Relaxed structures from a DFT study of a neutral Mg atom on In's site in clean InP(001)-2×4 with mixed dimers

They can include metastable forms and reference structures, such as a clean host or a free molecule. Learned potentials proposed many of the starting structures, and made any amorphous part.

A slab (H24In81MgP82, net moment 1 μB), relaxed in r2SCAN+rVV10 with the first 56 atoms held:
188
Lattice="16.6476 0 0 0 16.6476 0 0 0 27.5" pbc="T T F"
H 0.994 0 6
H 3.168 0 6
H 7.33 0 6
H 9.317 0 6
H 11.492 0 6
H 15.654 0 6
H 3.168 4.162 6
H 5.155 4.162 6
H 7.33 4.162 6
H 11.492 4.162 6
H 13.479 4.162 6
H 15.654 4.162 6
H 0.994 8.324 6
H 3.168 8.324 6
H 7.33 8.324 6
H 9.317 8.324 6
H 11.492 8.324 6
H 15.654 8.324 6
H 3.168 12.486 6
H 5.155 12.486 6
H 7.33 12.486 6
H 11.492 12.486 6
H 13.479 12.486 6
H 15.654 12.486 6
P 2.081 0 6.929
P 6.243 0 6.929
P 10.405 0 6.929
P 14.567 0 6.929
P 2.081 4.162 6.929
P 6.243 4.162 6.929
P 10.405 4.162 6.929
P 14.567 4.162 6.929
P 2.081 8.324 6.929
P 6.243 8.324 6.929
P 10.405 8.324 6.929
P 14.567 8.324 6.929
P 2.081 12.486 6.929
P 6.243 12.486 6.929
P 10.405 12.486 6.929
P 14.567 12.486 6.929
In 2.081 2.081 8.4
In 6.243 2.081 8.4
In 10.405 2.081 8.4
In 14.567 2.081 8.4
In 2.081 6.243 8.4
In 6.243 6.243 8.4
In 10.405 6.243 8.4
In 14.567 6.243 8.4
In 2.081 10.405 8.4
In 6.243 10.405 8.4
In 10.405 10.405 8.4
In 14.567 10.405 8.4
In 2.081 14.567 8.4
In 6.243 14.567 8.4
In 10.405 14.567 8.4
In 14.567 14.567 8.4
P 4.176 2.046 9.871
P 12.515 2.049 9.878
P 0.017 2.111 9.869
P 8.345 2.113 9.87
P 0.018 6.217 9.869
P 8.345 6.214 9.868
P 4.177 6.278 9.877
P 12.512 6.28 9.878
P 0.016 10.429 9.867
P 4.177 10.367 9.871
P 8.345 10.432 9.871
P 12.515 10.367 9.878
P 0.02 14.537 9.87
P 8.344 14.536 9.869
P 4.175 14.601 9.876
P 12.514 14.602 9.878
In 0.05 0.002 11.31
In 8.365 0 11.306
In 4.145 4.157 11.319
In 12.572 4.165 11.316
In 0.08 8.325 11.328
In 8.358 8.32 11.314
In 4.171 12.48 11.304
In 12.564 12.483 11.31
In 4.22 0.004 11.387
In 12.613 0.003 11.389
In 0.131 4.164 11.371
In 8.41 4.167 11.371
In 4.192 8.327 11.402
In 12.618 8.323 11.396
In 0.099 12.48 11.359
In 8.415 12.484 11.367
P 6.311 0.004 12.82
P 10.47 0.003 12.774
P 6.272 4.166 12.756
P 10.507 4.161 12.802
P 14.663 4.181 12.808
P 6.304 8.321 12.823
P 10.469 8.331 12.777
P 6.275 12.482 12.758
P 10.507 12.486 12.805
P 14.652 12.485 12.812
P 2.105 16.638 12.836
P 2.142 4.207 12.87
P 2.107 8.283 12.851
P 14.687 8.307 12.879
P 2.137 12.488 12.858
P 14.682 16.643 12.876
In 6.299 2.11 14.247
In 10.496 6.25 14.239
In 6.278 14.546 14.24
In 10.494 14.575 14.244
In 2.091 2.112 14.264
In 10.468 2.077 14.25
In 14.7 2.117 14.296
Mg 2.076 6.244 14.342
In 6.252 6.22 14.263
In 2.095 10.369 14.274
In 6.299 10.421 14.251
In 10.466 10.403 14.255
In 14.695 10.416 14.305
In 14.692 14.539 14.326
In 2.087 14.564 14.326
In 14.718 6.216 14.361
P 8.389 6.226 15.649
P 4.2 2.097 15.703
P 8.385 2.102 15.708
P 12.574 2.096 15.7
P 4.179 6.207 15.726
P 12.567 6.219 15.743
P 4.207 10.412 15.722
P 12.566 10.421 15.718
P 8.384 10.464 15.716
P 4.203 14.542 15.735
P 12.574 14.546 15.735
P 8.386 14.554 15.657
P 0.074 2.101 15.874
P 0.085 6.227 15.932
P 0.074 10.405 15.881
P 0.065 14.552 15.919
In 4.19 0.015 17.129
In 12.6 0.016 17.136
In 4.194 8.296 17.12
In 8.385 8.317 17.065
In 12.603 8.332 17.142
In 8.383 16.627 17.113
In 12.537 4.135 17.208
In 4.232 4.155 17.192
In 8.39 4.195 17.157
In 4.232 12.465 17.213
In 8.389 12.546 17.203
In 12.533 12.472 17.218
In 0.063 0.028 17.374
In 0.049 4.164 17.412
In 0.044 8.314 17.375
In 0.069 12.455 17.416
P 10.452 8.313 18.54
P 10.482 16.582 18.54
P 6.334 8.314 18.555
P 6.296 16.579 18.55
P 6.363 4.15 18.682
P 10.413 4.157 18.687
P 6.337 12.564 18.7
P 10.433 12.564 18.709
P 2.206 0.061 18.844
P 14.576 0.063 18.856
P 2.211 4.07 18.896
P 14.546 4.065 18.906
P 2.205 8.402 18.855
P 14.564 8.411 18.887
P 2.213 12.426 18.896
P 14.56 12.427 18.888
In 3.168 6.246 19.78
In 13.588 6.246 19.794
In 3.232 14.584 19.825
In 13.543 14.583 19.828
In 3.478 2.044 20.015
In 13.289 2.032 20.036
In 3.466 10.398 20.011
In 6.456 10.405 20.048
In 10.31 10.398 20.047
In 13.3 10.419 20.032
In 6.476 1.987 20.059
In 10.292 1.985 20.056
In 6.006 6.249 20.113
In 10.748 6.258 20.128
In 6.04 14.614 20.302
In 10.733 14.623 20.302
In 8.383 7.58 21.19
In 8.384 15.763 21.359
P 8.386 1.649 21.726
P 8.383 10.067 21.707
